Relaxed structures from a DFT study of these cases:
- a 2-atom In cluster on monolayer WSe2
- a single In adatom on monolayer WSe2
- a 3-atom In cluster on monolayer WSe2
- a 4-atom In cluster on monolayer WSe2
- a 5-atom In cluster on monolayer WSe2
- a 6-atom In cluster on monolayer WSe2

They can include metastable forms and reference structures, such as a clean host or a free molecule. Learned potentials proposed many of the starting structures, and made any amorphous part.

A slab (In5Se32W16, net moment 1 μB), relaxed in r2SCAN+rVV10:
53
Lattice="13.1976 0 0 6.5988 11.4295 0 0 0 21.8" pbc="T T F"
Se 1.647 0.949 1.973
Se 11.545 0.949 2.004
Se 4.955 0.952 2.002
Se 8.25 0.952 2.005
Se 3.3 3.812 1.995
Se 6.604 3.813 2.003
Se 9.893 3.814 2
Se 13.199 3.814 1.999
Se 4.953 6.671 2.003
Se 8.25 6.669 2.011
Se 11.546 6.667 2.002
Se 14.847 6.676 1.993
Se 6.598 9.523 2.008
Se 9.899 9.517 1.997
Se 13.198 9.523 2
Se 16.496 9.524 2
W 0.015 0.006 3.66
W 1.654 2.835 3.651
W 4.953 2.865 3.661
W 8.251 2.858 3.672
W 11.534 2.865 3.659
W 6.598 5.713 3.672
W 9.901 5.71 3.672
W 13.204 5.728 3.662
W 16.489 5.724 3.656
W 8.253 8.574 3.673
W 11.55 8.57 3.666
W 14.846 8.573 3.665
W 18.138 8.575 3.67
W 9.883 11.425 3.651
W 13.203 11.421 3.666
W 16.49 11.418 3.667
Se 8.25 0.949 5.338
Se 1.655 0.951 5.319
Se 4.941 0.951 5.313
Se 11.546 0.959 5.325
Se 3.296 3.807 5.318
Se 6.599 3.809 5.337
Se 9.898 3.812 5.34
Se 13.202 3.806 5.312
Se 4.943 6.665 5.334
Se 8.25 6.666 5.336
Se 11.551 6.669 5.335
Se 14.851 6.67 5.336
Se 6.597 9.53 5.337
Se 9.903 9.526 5.335
Se 13.198 9.521 5.334
Se 16.493 9.523 5.339
In 18.539 11.114 8.136
In 1.536 0.795 8.312
In 4.326 1.613 8.338
In 13.451 3.446 8.278
In 3.043 4.301 8.296

A slab (In5Se32W16, net moment 1 μB), relaxed in r2SCAN+rVV10:
53
Lattice="13.1976 0 0 6.5988 11.4295 0 0 0 21.8" pbc="T T F"
Se 9.895 9.529 1.949
Se 1.65 0.951 2.005
Se 4.949 0.958 1.991
Se 8.252 0.952 2.006
Se 11.546 0.951 2.005
Se 3.298 3.815 2
Se 6.598 3.812 2.006
Se 9.898 3.804 1.998
Se 13.196 3.806 1.995
Se 4.942 6.667 1.997
Se 8.246 6.667 2
Se 11.548 6.665 1.994
Se 14.857 6.668 1.994
Se 6.598 9.522 2.011
Se 13.203 9.527 2.003
Se 16.499 9.525 2.009
W 11.518 8.588 3.64
W 6.591 0.012 3.665
W 9.899 -0.001 3.676
W 13.193 0.004 3.671
W 4.942 2.858 3.664
W 8.25 2.858 3.671
W 11.547 2.859 3.669
W 14.848 2.866 3.663
W 6.582 5.722 3.663
W 9.898 5.703 3.662
W 13.214 5.713 3.653
W 16.496 5.716 3.67
W 4.94 8.557 3.672
W 8.284 8.588 3.652
W 14.855 8.559 3.669
W 9.91 11.406 3.651
Se 1.662 0.949 5.33
Se 4.944 0.952 5.337
Se 8.243 0.952 5.339
Se 11.55 0.956 5.342
Se 3.298 3.811 5.334
Se 6.593 3.812 5.33
Se 9.898 3.809 5.338
Se 13.198 3.817 5.335
Se 4.942 6.661 5.345
Se 8.256 6.672 5.322
Se 11.547 6.674 5.312
Se 14.844 6.662 5.341
Se 6.613 9.518 5.334
Se 9.909 9.524 5.328
Se 13.18 9.518 5.315
Se 16.497 9.522 5.344
In 7.297 10.92 8.039
In 12.07 6.686 8.239
In 9.244 7.37 8.225
In 13.111 9.502 8.322
In 10.23 10.123 8.282

A slab (In5Se32W16, net moment 1 μB), relaxed in r2SCAN+rVV10:
53
Lattice="13.1976 0 0 6.5988 11.4295 0 0 0 21.8" pbc="T T F"
Se 4.951 0.948 1.995
Se 1.643 0.951 1.982
Se 8.252 0.954 1.993
Se 11.547 0.953 2.007
Se 3.295 3.813 1.989
Se 6.61 3.814 1.995
Se 9.901 3.808 2.011
Se 13.195 3.807 1.993
Se 4.952 6.669 2.001
Se 8.249 6.667 2.01
Se 11.545 6.666 2.004
Se 14.845 6.675 1.99
Se 6.597 9.525 2.005
Se 9.895 9.518 1.996
Se 13.198 9.521 1.996
Se 16.495 9.525 2.001
W 4.961 2.866 3.65
W 0.006 0.001 3.668
W 8.245 2.851 3.671
W 11.553 2.86 3.675
W 14.842 2.85 3.653
W 6.596 5.71 3.672
W 9.899 5.713 3.674
W 13.207 5.716 3.659
W 16.488 5.727 3.656
W 8.248 8.575 3.673
W 11.548 8.576 3.665
W 14.844 8.572 3.664
W 18.144 8.573 3.669
W 9.886 11.426 3.651
W 13.211 11.425 3.656
W 16.488 11.428 3.662
Se 8.244 0.947 5.339
Se 11.548 0.949 5.338
Se 1.658 0.958 5.328
Se 4.948 0.955 5.305
Se 3.298 3.808 5.305
Se 6.596 3.807 5.342
Se 9.896 3.808 5.341
Se 13.213 3.808 5.335
Se 4.943 6.666 5.334
Se 8.247 6.668 5.338
Se 11.555 6.668 5.333
Se 14.846 6.668 5.338
Se 6.596 9.524 5.34
Se 9.899 9.529 5.335
Se 13.197 9.528 5.333
Se 16.492 9.524 5.334
In 3.427 3.945 8.223
In 5.467 0.766 8.252
In 2.447 1.146 8.291
In 12.804 1.664 8.343
In 13.762 4.415 8.327

A slab (In5Se32W16, net moment 1 μB), relaxed in r2SCAN+rVV10:
53
Lattice="13.1976 0 0 6.5988 11.4295 0 0 0 21.8" pbc="T T F"
Se 4.948 0.944 1.998
Se 1.652 0.953 2
Se 8.248 0.952 1.999
Se 11.547 0.951 1.997
Se 3.296 3.812 1.995
Se 6.603 3.802 1.987
Se 9.902 3.812 1.99
Se 13.2 3.812 1.998
Se 4.943 6.673 1.994
Se 8.256 6.671 2.004
Se 11.549 6.668 2.008
Se 14.844 6.67 2.002
Se 6.6 9.528 1.988
Se 9.898 9.521 2.005
Se 13.197 9.524 2.011
Se 16.492 9.526 2.001
W 6.596 5.709 3.644
W 6.599 0.005 3.67
W 9.898 0.004 3.665
W 4.947 2.852 3.65
W 8.26 2.859 3.66
W 11.549 2.858 3.657
W 14.846 2.858 3.664
W 9.904 5.703 3.668
W 13.2 5.713 3.67
W 16.491 5.717 3.664
W 4.957 8.585 3.659
W 8.237 8.583 3.666
W 11.545 8.57 3.674
W 14.849 8.568 3.673
W 6.6 11.426 3.66
W 9.897 11.426 3.668
Se 1.648 0.951 5.33
Se 4.946 0.956 5.332
Se 8.251 0.961 5.336
Se 11.551 0.954 5.328
Se 3.305 3.809 5.325
Se 6.597 3.812 5.323
Se 9.9 3.805 5.334
Se 13.196 3.806 5.332
Se 4.957 6.667 5.318
Se 8.234 6.657 5.329
Se 11.548 6.663 5.338
Se 14.85 6.664 5.342
Se 6.595 9.529 5.338
Se 9.891 9.522 5.339
Se 13.198 9.527 5.338
Se 16.502 9.527 5.334
In 7.922 4.112 8.078
In 4.858 7.571 8.148
In 7.846 7.356 8.297
In 4.551 4.646 8.402
In 6.678 5.34 10.316

A slab (In5Se32W16, net moment 1 μB), relaxed in r2SCAN+rVV10:
53
Lattice="13.1976 0 0 6.5988 11.4295 0 0 0 21.8" pbc="T T F"
Se 1.647 0.958 1.999
Se 4.946 0.955 1.999
Se 8.255 0.951 2.003
Se 11.546 0.953 2.006
Se 3.293 3.81 2
Se 6.598 3.81 1.987
Se 9.901 3.808 2.002
Se 13.197 3.811 2.012
Se 4.947 6.663 1.99
Se 8.252 6.665 1.994
Se 11.55 6.664 2.002
Se 14.846 6.67 2.007
Se 6.602 9.527 1.99
Se 9.898 9.525 1.988
Se 13.203 9.519 2
Se 16.493 9.526 1.992
W 4.953 8.57 3.647
W 1.652 2.856 3.673
W 4.953 2.869 3.661
W 8.24 2.865 3.659
W 11.545 2.855 3.674
W 3.302 5.717 3.665
W 6.599 5.712 3.655
W 9.898 5.713 3.666
W 13.198 5.719 3.675
W 8.251 8.573 3.656
W 11.539 8.574 3.657
W 14.857 8.575 3.673
W 6.599 11.427 3.665
W 9.89 11.423 3.66
W 13.2 11.426 3.656
W 16.501 11.419 3.671
Se 1.65 0.948 5.338
Se 4.954 0.949 5.321
Se 8.239 0.948 5.341
Se 11.55 0.947 5.338
Se 3.304 3.812 5.337
Se 6.597 3.814 5.328
Se 9.889 3.809 5.335
Se 13.197 3.811 5.339
Se 4.955 6.67 5.325
Se 8.245 6.668 5.324
Se 11.542 6.674 5.334
Se 14.853 6.67 5.34
Se 6.599 9.518 5.324
Se 9.894 9.525 5.327
Se 13.194 9.533 5.341
Se 16.509 9.519 5.331
In 14.868 10.313 8.061
In 4.368 1.365 8.159
In 7.278 2.035 8.314
In 11.682 9.899 8.345
In 13.49 11.318 10.333

A slab (In5Se32W16, net moment 1 μB), relaxed in PBEsol:
53
Lattice="13.0828 0 0 6.5414 11.33 0 0 0 21.6103" pbc="T T F"
Se 4.908 0.948 1.948
Se 9.814 9.443 1.911
Se 1.635 0.943 1.967
Se 8.182 0.945 1.968
Se 11.448 0.944 1.967
Se 3.267 3.78 1.958
Se 6.54 3.776 1.962
Se 9.814 3.772 1.962
Se 13.08 3.775 1.961
Se 4.899 6.609 1.952
Se 8.175 6.606 1.958
Se 11.445 6.608 1.956
Se 14.723 6.61 1.952
Se 6.54 9.442 1.967
Se 13.09 9.446 1.962
Se 16.352 9.445 1.965
W 6.535 0.012 3.633
W 9.816 -0.001 3.645
W 13.079 0.002 3.64
W 4.899 2.831 3.63
W 8.178 2.835 3.64
W 11.447 2.833 3.642
W 14.718 2.842 3.634
W 6.524 5.669 3.627
W 9.812 5.655 3.634
W 13.095 5.667 3.626
W 16.351 5.668 3.632
W 8.208 8.512 3.616
W 11.424 8.513 3.612
W 14.725 8.485 3.637
W 17.979 8.484 3.634
W 9.827 11.306 3.617
Se 1.653 0.938 5.305
Se 4.899 0.939 5.316
Se 8.174 0.945 5.314
Se 11.454 0.943 5.324
Se 3.272 3.781 5.307
Se 6.533 3.779 5.305
Se 9.812 3.777 5.319
Se 13.084 3.787 5.313
Se 4.897 6.604 5.314
Se 8.178 6.616 5.3
Se 11.443 6.623 5.296
Se 14.716 6.605 5.319
Se 6.553 9.429 5.307
Se 9.822 9.437 5.305
Se 13.069 9.437 5.296
Se 16.357 9.438 5.318
In 7.27 10.836 7.957
In 9.232 7.341 8.11
In 12.051 6.671 8.197
In 10.204 10.08 8.213
In 13.071 9.467 8.263

A slab (In5Se32W16, net moment 1 μB), relaxed in rev-vdW-DF2:
53
Lattice="13.2181 0 0 6.609 11.4472 0 0 0 21.8338" pbc="T T F"
Se 9.914 9.541 1.943
Se 1.653 0.952 1.995
Se 4.957 0.959 1.979
Se 8.265 0.955 1.996
Se 11.565 0.953 1.995
Se 3.303 3.82 1.988
Se 6.607 3.817 1.994
Se 9.914 3.812 1.99
Se 13.216 3.813 1.988
Se 4.95 6.677 1.984
Se 8.259 6.676 1.99
Se 11.565 6.677 1.984
Se 14.877 6.677 1.983
Se 6.608 9.538 1.998
Se 13.223 9.542 1.991
Se 16.524 9.541 1.995
W 6.602 0.013 3.669
W 9.915 -0.001 3.68
W 13.213 0.003 3.676
W 4.95 2.862 3.67
W 8.261 2.864 3.677
W 11.565 2.863 3.677
W 14.871 2.871 3.67
W 3.305 5.725 3.672
W 6.591 5.728 3.668
W 9.915 5.715 3.67
W 13.229 5.724 3.662
W 4.948 8.571 3.675
W 8.292 8.599 3.658
W 11.542 8.599 3.651
W 14.877 8.574 3.672
W 9.928 11.424 3.657
Se 1.666 0.949 5.349
Se 8.264 6.683 5.346
Se 11.565 6.688 5.341
Se 13.205 9.535 5.339
Se 4.952 0.951 5.361
Se 8.257 0.954 5.36
Se 11.567 0.956 5.365
Se 3.304 3.818 5.356
Se 6.602 3.818 5.354
Se 9.913 3.816 5.363
Se 13.219 3.822 5.357
Se 4.95 6.673 5.365
Se 14.869 6.674 5.361
Se 6.62 9.531 5.354
Se 9.924 9.536 5.353
Se 16.523 9.536 5.364
In 7.336 10.967 8.109
In 12.295 6.725 8.317
In 9.399 7.366 8.264
In 10.335 10.179 8.345
In 13.277 9.623 8.381

A slab (In5Se32W16, net moment 1 μB), relaxed in PBEsol:
53
Lattice="13.0828 0 0 6.5414 11.33 0 0 0 21.6103" pbc="T T F"
Se 9.813 3.778 1.949
Se 6.541 9.444 1.942
Se 1.639 0.945 1.959
Se 4.905 0.937 1.959
Se 8.176 0.947 1.961
Se 11.447 0.945 1.956
Se 3.268 3.779 1.953
Se 6.547 3.768 1.95
Se 13.085 3.78 1.958
Se 4.899 6.615 1.953
Se 8.185 6.612 1.964
Se 11.45 6.609 1.97
Se 14.714 6.611 1.962
Se 9.813 9.439 1.964
Se 13.082 9.44 1.972
Se 16.349 9.442 1.96
W 6.542 0.005 3.639
W 9.812 0.004 3.631
W 4.9 2.83 3.62
W 8.189 2.837 3.631
W 11.448 2.835 3.624
W 14.717 2.834 3.631
W 6.54 5.661 3.612
W 9.818 5.651 3.637
W 13.085 5.66 3.64
W 16.347 5.664 3.631
W 4.915 8.511 3.625
W 8.163 8.51 3.63
W 11.444 8.495 3.643
W 14.72 8.493 3.641
W 6.542 11.324 3.625
W 9.811 11.328 3.636
Se 1.632 0.943 5.303
Se 4.902 0.948 5.307
Se 11.452 0.946 5.301
Se 8.18 0.952 5.311
Se 3.28 3.777 5.306
Se 6.537 3.785 5.309
Se 9.812 3.773 5.314
Se 13.081 3.77 5.309
Se 4.916 6.606 5.293
Se 8.161 6.6 5.309
Se 11.447 6.604 5.316
Se 14.723 6.606 5.319
Se 6.538 9.445 5.316
Se 9.802 9.439 5.314
Se 13.084 9.444 5.313
Se 16.36 9.444 5.31
In 7.969 4.275 7.953
In 4.83 7.6 8.034
In 4.625 4.65 8.192
In 7.841 7.444 8.164
In 6.642 5.391 10.205

A slab (In5Se32W16, net moment 1 μB), relaxed in rev-vdW-DF2:
53
Lattice="13.2181 0 0 6.609 11.4472 0 0 0 21.8338" pbc="T T F"
Se 4.956 0.946 1.987
Se 1.653 0.954 1.99
Se 8.262 0.954 1.989
Se 11.566 0.954 1.988
Se 3.3 3.818 1.985
Se 6.613 3.808 1.977
Se 9.917 3.817 1.978
Se 13.219 3.817 1.989
Se 4.951 6.683 1.981
Se 8.27 6.682 1.993
Se 11.568 6.678 1.996
Se 14.868 6.68 1.99
Se 6.609 9.542 1.977
Se 9.914 9.536 1.993
Se 13.218 9.538 2
Se 16.519 9.54 1.992
W 6.606 5.719 3.649
W 6.609 0.005 3.675
W 9.914 0.004 3.671
W 4.953 2.857 3.656
W 8.272 2.865 3.665
W 11.566 2.863 3.665
W 14.868 2.862 3.671
W 9.921 5.711 3.673
W 13.221 5.721 3.676
W 16.517 5.726 3.669
W 4.965 8.595 3.665
W 8.25 8.598 3.67
W 11.563 8.584 3.679
W 14.872 8.581 3.678
W 6.61 11.442 3.667
W 9.912 11.444 3.673
Se 3.31 3.815 5.348
Se 6.603 3.822 5.344
Se 4.967 6.672 5.343
Se 1.651 0.952 5.353
Se 4.953 0.957 5.353
Se 8.263 0.964 5.358
Se 11.569 0.955 5.352
Se 9.913 3.813 5.357
Se 13.216 3.812 5.356
Se 8.249 6.669 5.35
Se 11.567 6.674 5.36
Se 14.873 6.674 5.365
Se 6.606 9.542 5.362
Se 9.907 9.538 5.36
Se 13.219 9.542 5.359
Se 16.527 9.541 5.356
In 7.972 4.102 8.104
In 4.85 7.676 8.187
In 7.887 7.442 8.35
In 4.5 4.696 8.464
In 6.718 5.34 10.387

A slab (In6Se32W16), relaxed in r2SCAN+rVV10:
54
Lattice="13.1976 0 0 6.5988 11.4295 0 0 0 21.8" pbc="T T F"
Se 4.945 0.931 1.996
Se 8.256 0.931 1.978
Se 1.645 0.952 2.014
Se 11.553 0.953 2.016
Se 3.278 3.811 1.987
Se 6.605 3.805 1.954
Se 9.913 3.813 1.999
Se 13.197 3.813 2.013
Se 4.943 6.681 1.99
Se 8.259 6.682 1.991
Se 11.559 6.675 2.01
Se 14.833 6.675 2
Se 6.603 9.535 2.009
Se 9.899 9.522 2.016
Se 13.197 9.52 2.013
Se 16.499 9.524 2.015
W 8.244 2.83 3.628
W 4.951 2.859 3.619
W 6.604 5.705 3.626
W 16.48 5.723 3.648
W 0 0 3.683
W 6.614 -0.001 3.664
W 9.893 0.004 3.673
W 11.555 2.855 3.678
W 14.84 2.853 3.676
W 9.901 5.729 3.66
W 13.199 5.715 3.68
W 4.96 8.58 3.673
W 8.239 8.578 3.676
W 11.548 8.573 3.682
W 14.844 8.566 3.677
W 9.888 11.426 3.677
Se 4.952 0.98 5.315
Se 8.247 0.963 5.337
Se 11.544 0.955 5.347
Se 3.319 3.814 5.307
Se 6.598 3.799 5.268
Se 9.874 3.811 5.308
Se 4.956 6.645 5.3
Se 8.238 6.647 5.318
Se 11.544 6.666 5.346
Se 14.854 6.665 5.344
Se 9.896 9.525 5.35
Se 13.2 9.533 5.344
Se 16.501 9.526 5.34
Se 1.653 0.956 5.353
Se 13.199 3.811 5.354
Se 6.601 9.523 5.354
In 6.832 3.316 8.052
In 5.202 5.993 8.178
In 4.837 1.027 8.33
In 3.286 3.71 8.251
In 9.818 4.002 8.327
In 8.106 6.608 8.328

A slab (In6Se32W16), relaxed in r2SCAN+rVV10:
54
Lattice="13.1976 0 0 6.5988 11.4295 0 0 0 21.8" pbc="T T F"
Se 1.641 0.941 1.991
Se 4.953 0.924 1.985
Se 8.253 0.948 2.005
Se 11.546 0.952 2.024
Se 3.282 3.8 1.956
Se 6.623 3.82 1.986
Se 9.908 3.817 2.012
Se 13.183 3.808 1.991
Se 4.97 6.683 1.986
Se 8.264 6.676 2.014
Se 11.539 6.672 2.013
Se 14.825 6.685 1.985
Se 6.609 9.529 2.012
Se 9.898 9.515 2.014
Se 13.19 9.52 2.016
Se 16.496 9.53 2.005
W 4.95 2.852 3.605
W 14.836 2.851 3.644
W 16.493 5.718 3.606
W 0.007 0 3.68
W 3.287 -0.001 3.659
W 6.603 -0.001 3.673
W 8.257 2.85 3.665
W 11.552 2.864 3.68
W 6.608 5.72 3.663
W 9.899 5.714 3.687
W 13.19 5.704 3.659
W 8.248 8.573 3.687
W 11.545 8.57 3.686
W 14.849 8.576 3.673
W 18.145 8.583 3.665
W 16.486 11.423 3.677
Se 1.663 0.966 5.342
Se 4.942 0.983 5.308
Se 8.24 0.96 5.348
Se 11.547 0.952 5.338
Se 3.319 3.821 5.259
Se 6.572 3.789 5.307
Se 9.893 3.804 5.348
Se 13.216 3.814 5.342
Se 14.87 6.646 5.308
Se 4.918 6.654 5.308
Se 8.242 6.663 5.349
Se 11.564 6.661 5.35
Se 6.592 9.523 5.347
Se 9.901 9.541 5.349
Se 13.2 9.526 5.35
Se 16.5 9.514 5.348
In 6.885 2.694 8.117
In 3.545 3.949 8.082
In 17.288 7.484 8.119
In 6.305 5.567 8.165
In 4.292 0.999 8.258
In 14.542 6.048 8.254

A slab (In6Se32W16), relaxed in r2SCAN+rVV10:
54
Lattice="13.1976 0 0 6.5988 11.4295 0 0 0 21.8" pbc="T T F"
Se 1.645 0.948 2.028
Se 4.937 0.937 1.986
Se 8.252 0.926 1.986
Se 11.552 0.946 2.018
Se 3.283 3.811 1.992
Se 6.584 3.798 1.955
Se 9.921 3.815 1.983
Se 13.207 3.813 2.015
Se 4.93 6.686 1.99
Se 8.263 6.686 1.976
Se 11.57 6.681 1.998
Se 14.845 6.672 2.012
Se 6.596 9.533 2.014
Se 9.905 9.528 2.013
Se 13.198 9.516 2.006
Se 16.491 9.521 2.018
W 4.937 2.851 3.637
W 8.246 2.854 3.609
W 6.597 5.712 3.606
W 9.913 5.727 3.643
W 1.654 2.86 3.683
W 11.555 2.856 3.669
W 3.294 5.705 3.665
W 13.197 5.717 3.68
W 4.951 8.578 3.679
W 8.246 8.579 3.669
W 11.549 8.57 3.681
W 14.844 8.572 3.684
W 9.904 11.427 3.681
W 13.184 11.427 3.654
W 16.493 11.425 3.677
W 19.788 11.423 3.691
Se 1.652 0.953 5.346
Se 4.963 0.965 5.337
Se 8.237 0.982 5.315
Se 3.319 3.811 5.344
Se 6.612 3.819 5.264
Se 9.873 3.817 5.296
Se 13.196 3.81 5.347
Se 4.979 6.643 5.311
Se 8.236 6.645 5.299
Se 11.539 6.664 5.343
Se 14.858 6.662 5.348
Se 9.895 9.518 5.349
Se 13.196 9.541 5.349
Se 11.533 0.961 5.352
Se 6.603 9.511 5.355
Se 16.496 9.524 5.353
In 6.815 0.842 8.122
In 6.643 3.874 8.1
In 9.637 4.785 8.163
In 7.929 7.208 8.156
In 9.742 1.864 8.28
In 4.924 6.381 8.332

A slab (In6Se32W16), relaxed in r2SCAN+rVV10:
54
Lattice="13.1976 0 0 6.5988 11.4295 0 0 0 21.8" pbc="T T F"
Se 1.654 0.949 1.998
Se 4.947 0.949 2.01
Se 8.248 0.954 2.009
Se 11.551 0.954 2.008
Se 3.302 3.807 1.998
Se 6.599 3.807 2.004
Se 9.898 3.815 2.008
Se 13.201 3.809 2
Se 4.948 6.665 1.994
Se 8.249 6.659 1.994
Se 11.546 6.661 1.994
Se 14.848 6.669 1.997
Se 6.593 9.532 1.997
Se 9.903 9.537 2.002
Se 13.204 9.531 1.996
Se 16.494 9.528 1.996
W 8.249 8.568 3.646
W 11.554 8.567 3.649
W 0.009 0.008 3.67
W 3.291 0.006 3.679
W 1.651 2.852 3.66
W 4.945 2.858 3.667
W 8.247 2.86 3.671
W 11.551 2.861 3.668
W 3.298 5.712 3.66
W 6.593 5.712 3.663
W 9.896 5.719 3.672
W 13.199 5.712 3.659
W 14.849 8.572 3.663
W 18.134 8.568 3.657
W 13.195 11.427 3.671
W 16.498 11.426 3.668
Se 1.65 0.957 5.344
Se 4.949 0.954 5.339
Se 8.251 0.954 5.334
Se 11.549 0.956 5.334
Se 3.297 3.811 5.33
Se 6.597 3.811 5.335
Se 9.9 3.812 5.339
Se 13.202 3.809 5.33
Se 4.943 6.667 5.328
Se 8.24 6.676 5.317
Se 11.554 6.674 5.32
Se 14.851 6.667 5.326
Se 6.599 9.516 5.308
Se 9.899 9.506 5.335
Se 13.199 9.519 5.327
Se 16.496 9.523 5.332
In 10.309 10.579 8.221
In 7.492 9.978 8.325
In 10.991 7.176 8.431
In 8.204 6.613 8.489
In 10.867 9.041 10.638
In 7.959 8.467 10.729

A slab (In6Se32W16), relaxed in r2SCAN+rVV10:
54
Lattice="13.1976 0 0 6.5988 11.4295 0 0 0 21.8" pbc="T T F"
Se 1.649 0.947 2.006
Se 11.549 0.95 1.992
Se 4.948 0.951 2.006
Se 8.251 0.953 2.006
Se 3.304 3.81 1.996
Se 6.599 3.812 2.007
Se 9.898 3.809 1.999
Se 13.196 3.805 1.991
Se 4.951 6.671 1.992
Se 8.246 6.671 2.006
Se 11.544 6.669 1.992
Se 14.851 6.668 1.99
Se 6.6 9.525 2.021
Se 9.896 9.526 1.992
Se 13.197 9.527 1.997
Se 16.502 9.526 2.007
W 9.909 0.01 3.667
W 13.182 0.01 3.67
W 4.946 2.858 3.668
W 8.251 2.858 3.669
W 11.549 2.85 3.659
W 14.846 2.866 3.656
W 3.302 5.718 3.657
W 6.584 5.721 3.667
W 9.904 5.711 3.66
W 13.197 5.713 3.65
W 4.947 8.554 3.672
W 8.264 8.579 3.672
W 11.542 8.573 3.658
W 14.838 8.566 3.658
W 9.899 11.415 3.667
W 13.198 11.426 3.667
Se 1.647 0.96 5.318
Se 4.949 0.951 5.332
Se 8.251 0.952 5.333
Se 11.55 0.959 5.341
Se 3.297 3.816 5.326
Se 6.598 3.812 5.332
Se 9.905 3.809 5.327
Se 13.196 3.816 5.322
Se 4.942 6.664 5.34
Se 8.253 6.668 5.32
Se 11.556 6.665 5.322
Se 14.843 6.661 5.321
Se 9.905 9.52 5.34
Se 13.194 9.519 5.326
Se 16.493 9.52 5.318
Se 6.599 9.525 5.37
In 7.362 7.771 8.145
In 17.902 9.751 8.133
In 7.756 11.06 8.136
In 5.484 8.006 10.325
In 8.485 9.329 10.329
In 19.034 11.272 10.311

A slab (In6Se32W16), relaxed in r2SCAN+rVV10:
54
Lattice="13.1976 0 0 6.5988 11.4295 0 0 0 21.8" pbc="T T F"
Se 13.204 3.804 1.947
Se 1.659 0.925 1.976
Se 8.243 0.949 2.016
Se 11.543 0.929 1.993
Se 4.952 0.951 2.023
Se 3.317 3.814 1.997
Se 6.597 3.811 2.011
Se 9.874 3.81 1.98
Se 4.96 6.675 2.008
Se 8.228 6.678 1.997
Se 11.54 6.684 1.987
Se 14.861 6.684 1.988
Se 6.598 9.518 2.013
Se 9.899 9.525 2.017
Se 13.2 9.536 2.011
Se 16.497 9.522 2.017
W 1.647 2.828 3.623
W 11.552 2.86 3.612
W 9.879 5.721 3.643
W 13.207 5.707 3.618
W 0.016 0.003 3.664
W 3.291 0.003 3.68
W 4.958 2.86 3.68
W 8.242 2.856 3.675
W 6.6 5.713 3.68
W 16.502 5.731 3.659
W 4.95 8.571 3.683
W 8.248 8.569 3.68
W 11.56 8.582 3.674
W 14.838 8.578 3.679
W 13.201 11.427 3.69
W 16.49 11.426 3.679
Se 1.643 0.967 5.341
Se 11.553 0.986 5.315
Se 3.271 3.809 5.307
Se 9.922 3.818 5.306
Se 13.196 3.799 5.264
Se 11.554 6.638 5.294
Se 14.832 6.644 5.319
Se 4.944 6.664 5.349
Se 8.256 6.661 5.343
Se 6.6 9.535 5.346
Se 9.902 9.522 5.346
Se 4.944 0.956 5.351
Se 8.256 0.959 5.356
Se 6.601 3.811 5.356
Se 13.199 9.519 5.36
Se 16.495 9.524 5.351
In 13.469 3.354 8.053
In 11.75 5.975 8.145
In 11.492 1.031 8.341
In 9.885 3.676 8.259
In 3.283 4.089 8.327
In 14.653 6.617 8.359

A slab (In6Se32W16), relaxed in r2SCAN+rVV10:
54
Lattice="13.1976 0 0 6.5988 11.4295 0 0 0 21.8" pbc="T T F"
Se 1.644 0.942 1.992
Se 4.952 0.928 1.987
Se 8.251 0.944 2.002
Se 11.549 0.953 2.014
Se 3.283 3.8 1.962
Se 6.62 3.818 1.984
Se 9.905 3.814 2.007
Se 13.186 3.81 1.992
Se 4.967 6.682 1.984
Se 8.257 6.672 2.01
Se 11.538 6.672 2.011
Se 14.828 6.681 1.986
Se 6.606 9.528 2.007
Se 9.898 9.514 2.011
Se 13.194 9.522 2.014
Se 16.491 9.531 2.002
W 4.954 2.853 3.614
W 14.837 2.851 3.648
W 16.496 5.721 3.614
W 0.007 0 3.677
W 6.602 0 3.675
W 9.896 -0.001 3.674
W 8.256 2.85 3.663
W 11.551 2.863 3.677
W 6.606 5.719 3.664
W 9.898 5.714 3.682
W 13.19 5.71 3.661
W 8.248 8.572 3.682
W 11.548 8.572 3.684
W 14.849 8.575 3.675
W 18.145 8.582 3.662
W 9.89 11.425 3.662
Se 1.659 0.961 5.342
Se 4.942 0.98 5.318
Se 8.247 0.956 5.342
Se 11.551 0.954 5.342
Se 3.318 3.821 5.265
Se 6.577 3.789 5.314
Se 9.893 3.805 5.345
Se 13.21 3.813 5.342
Se 14.867 6.647 5.318
Se 4.92 6.659 5.314
Se 8.243 6.664 5.348
Se 11.556 6.662 5.349
Se 6.592 9.523 5.345
Se 9.898 9.534 5.349
Se 16.5 9.521 5.342
Se 13.203 9.527 5.353
In 3.495 3.92 8.093
In 6.853 2.658 8.157
In 6.239 5.527 8.192
In 17.244 7.472 8.16
In 4.271 0.963 8.26
In 14.501 6.05 8.255

A slab (In6Se32W16), relaxed in r2SCAN+rVV10:
54
Lattice="13.1976 0 0 6.5988 11.4295 0 0 0 21.8" pbc="T T F"
Se 1.649 0.951 2.007
Se 4.947 0.954 2.007
Se 8.238 0.957 1.984
Se 11.564 0.952 1.985
Se 3.303 3.807 2.009
Se 6.599 3.809 2.006
Se 9.891 3.814 1.996
Se 13.205 3.813 1.995
Se 4.952 6.665 2.007
Se 8.246 6.669 2.004
Se 11.546 6.669 2
Se 14.848 6.661 1.997
Se 6.599 9.527 1.998
Se 9.896 9.527 2.002
Se 13.192 9.527 1.997
Se 16.501 9.511 1.986
W 9.899 0.002 3.628
W 11.549 2.861 3.646
W 6.598 0 3.666
W 1.649 2.857 3.671
W 4.952 2.856 3.676
W 8.248 2.853 3.668
W 6.602 5.714 3.672
W 9.897 5.72 3.666
W 13.198 5.716 3.664
W 16.496 5.715 3.67
W 4.959 8.575 3.667
W 8.247 8.577 3.666
W 11.546 8.573 3.666
W 14.841 8.567 3.654
W 6.6 11.423 3.673
W 9.897 11.426 3.671
Se 4.95 0.949 5.34
Se 8.263 0.938 5.318
Se 1.647 0.952 5.341
Se 11.529 0.957 5.317
Se 3.299 3.811 5.339
Se 6.605 3.808 5.344
Se 9.905 3.807 5.323
Se 13.192 3.81 5.328
Se 4.949 6.669 5.338
Se 8.249 6.672 5.336
Se 11.55 6.668 5.331
Se 14.845 6.669 5.333
Se 6.598 9.527 5.343
Se 9.897 9.523 5.337
Se 13.198 9.522 5.332
Se 16.491 9.537 5.302
In 12.347 0.829 8.284
In 7.708 0.591 8.406
In 9.41 2.923 8.38
In 17.255 9.915 8.375
In 10.955 1.926 10.604
In 15.854 10.98 10.66
